Relaxed structures: BaAg2Al

In BaAg2Al, one Ag atom in 16 was replaced by Pd, In or Au. All runs used one cell of 32 atoms, in which the atoms and the lattice relaxed.

BaAg2Al (P63/mmc), relaxed in r2SCAN:
{"group": "P6_3/mmc", "cell": {"a": 4.63, "c": 11.591}, "sites": [["Ag", "4f", "1/3", "2/3", 0.5407], ["Al", "2a", 0, 0, 0], ["Ba", "2c", "1/3", "2/3", 0.25]]}

BaAg2Al (P63/mmc), relaxed in PBEsol:
{"group": "P6_3/mmc", "cell": {"a": 4.583, "c": 11.387}, "sites": [["Ag", "4f", "1/3", "2/3", 0.0418], ["Al", "2a", 0, 0, 0], ["Ba", "2d", "1/3", "2/3", 0.75]]}

Pd substituting for Ag in BaAg2Al (P63/mmc), 1 in 16, relaxed in r2SCAN:
{"group": "P3m1", "cell": {"a": 9.222, "c": 11.606}, "sites": [["Ag", "1a", 0, 0, 0.9612], ["Ag", "1c", "2/3", "1/3", 0.0419], ["Ag", "1c", "2/3", "1/3", 0.4608], ["Ag", "3d", 0.0001, 0.5, 0.9575], ["Ag", "3d", 0.1669, 0.3339, 0.041], ["Ag", "3d", 0.1679, 0.3357, 0.4576], ["Ag", "3d", 0.5008, 0.0015, 0.5414], ["Al", "1b", "1/3", "2/3", 0.4931], ["Al", "1b", "1/3", "2/3", 0.9988], ["Al", "3d", 0.3221, 0.161, 0.5066], ["Al", "3d", 0.3333, 0.1666, 0.0009], ["Ba", "1a", 0, 0, 0.2529], ["Ba", "1c", "2/3", "1/3", 0.7516], ["Ba", "3d", 0, 0.5, 0.2484], ["Ba", "3d", 0.1637, 0.3274, 0.7486], ["Pd", "1a", 0, 0, 0.534]]}

Pd substituting for Ag in BaAg2Al (P63/mmc), 1 in 16, relaxed in PBEsol:
{"group": "P3m1", "cell": {"a": 9.133, "c": 11.393}, "sites": [["Ag", "1a", 0, 0, 0.9601], ["Ag", "1c", "2/3", "1/3", 0.0428], ["Ag", "1c", "2/3", "1/3", 0.4596], ["Ag", "3d", 0.0001, 0.5, 0.9564], ["Ag", "3d", 0.167, 0.3339, 0.0421], ["Ag", "3d", 0.1677, 0.3355, 0.4562], ["Ag", "3d", 0.5006, 0.0012, 0.5427], ["Al", "1b", "1/3", "2/3", 0.4954], ["Al", "1b", "1/3", "2/3", 0.9998], ["Al", "3d", 0.3232, 0.1616, 0.5062], ["Al", "3d", 0.3333, 0.1666, 0.0004], ["Ba", "1a", 0, 0, 0.2531], ["Ba", "1c", "2/3", "1/3", 0.7512], ["Ba", "3d", 0.1634, 0.3268, 0.7483], ["Ba", "3d", 0.5001, 0.0002, 0.2486], ["Pd", "1a", 0, 0, 0.5352]]}

In substituting for Ag in BaAg2Al (P63/mmc), 1 in 16, relaxed in r2SCAN:
{"group": "P3m1", "cell": {"a": 9.264, "c": 11.679}, "sites": [["Ag", "1a", 0, 0, 0.9574], ["Ag", "1c", "2/3", "1/3", 0.0396], ["Ag", "1c", "2/3", "1/3", 0.4583], ["Ag", "3d", 0.0017, 0.5008, 0.538], ["Ag", "3d", 0.1656, 0.3312, 0.4583], ["Ag", "3d", 0.1664, 0.3328, 0.0419], ["Ag", "3d", 0.5001, 0.0003, 0.9602], ["Al", "1b", "1/3", "2/3", 0.001], ["Al", "1b", "1/3", "2/3", 0.4977], ["Al", "3d", 0.3333, 0.1667, 0.0012], ["Al", "3d", 0.3388, 0.1694, 0.4927], ["Ba", "1a", 0, 0, 0.2456], ["Ba", "1c", "2/3", "1/3", 0.7503], ["Ba", "3d", 0.0004, 0.5002, 0.2485], ["Ba", "3d", 0.1701, 0.3402, 0.7549], ["In", "1a", 0, 0, 0.5627]]}

In substituting for Ag in BaAg2Al (P63/mmc), 1 in 16, relaxed in PBEsol:
{"group": "P3m1", "cell": {"a": 9.17, "c": 11.475}, "sites": [["Ag", "1a", 0, 0, 0.9549], ["Ag", "1c", "2/3", "1/3", 0.0406], ["Ag", "1c", "2/3", "1/3", 0.4561], ["Ag", "3d", 0.0015, 0.5008, 0.5394], ["Ag", "3d", 0.1652, 0.3304, 0.4579], ["Ag", "3d", 0.1662, 0.3324, 0.0432], ["Ag", "3d", 0.5002, 0.0003, 0.9595], ["Al", "1b", "1/3", "2/3", 0.0012], ["Al", "1b", "1/3", "2/3", 0.4977], ["Al", "3d", 0.333, 0.1665, 0.0007], ["Al", "3d", 0.3394, 0.1697, 0.4913], ["Ba", "1a", 0, 0, 0.2457], ["Ba", "1c", "2/3", "1/3", 0.7501], ["Ba", "3d", 0.0007, 0.5003, 0.2486], ["Ba", "3d", 0.1708, 0.3417, 0.7553], ["In", "1a", 0, 0, 0.566]]}

Au substituting for Ag in BaAg2Al (P63/mmc), 1 in 16, relaxed in r2SCAN:
{"group": "P3m1", "cell": {"a": 9.245, "c": 11.591}, "sites": [["Ag", "1a", 0, 0, 0.9603], ["Ag", "1c", "2/3", "1/3", 0.0413], ["Ag", "1c", "2/3", "1/3", 0.4606], ["Ag", "3d", 0, 0.5, 0.9585], ["Ag", "3d", 0.1669, 0.3337, 0.0404], ["Ag", "3d", 0.1682, 0.3364, 0.457], ["Ag", "3d", 0.5004, 0.0008, 0.5409], ["Al", "1b", "1/3", "2/3", 0.4985], ["Al", "1b", "1/3", "2/3", 0.9985], ["Al", "3d", 0.3284, 0.1642, 0.5037], ["Al", "3d", 0.3334, 0.1667, 0.0007], ["Au", "1a", 0, 0, 0.5424], ["Ba", "1a", 0, 0, 0.2505], ["Ba", "1c", "2/3", "1/3", 0.7507], ["Ba", "3d", 0.165, 0.3299, 0.7483], ["Ba", "3d", 0.5002, 0.0004, 0.2497]]}

Au substituting for Ag in BaAg2Al (P63/mmc), 1 in 16, relaxed in PBEsol:
{"group": "P3m1", "cell": {"a": 9.155, "c": 11.384}, "sites": [["Ag", "1a", 0, 0, 0.9591], ["Ag", "1c", "2/3", "1/3", 0.0423], ["Ag", "1c", "2/3", "1/3", 0.4594], ["Ag", "3d", 0, 0.5, 0.9575], ["Ag", "3d", 0.1669, 0.3337, 0.0416], ["Ag", "3d", 0.1681, 0.3361, 0.456], ["Ag", "3d", 0.5003, 0.0005, 0.5421], ["Al", "1b", "1/3", "2/3", 0.4993], ["Al", "1b", "1/3", "2/3", 0.999], ["Al", "3d", 0.3296, 0.1648, 0.5033], ["Al", "3d", 0.3334, 0.1667, 0.0004], ["Au", "1a", 0, 0, 0.5428], ["Ba", "1a", 0, 0, 0.2503], ["Ba", "1c", "2/3", "1/3", 0.7506], ["Ba", "3d", 0.165, 0.3299, 0.7485], ["Ba", "3d", 0.5002, 0.0005, 0.2498]]}
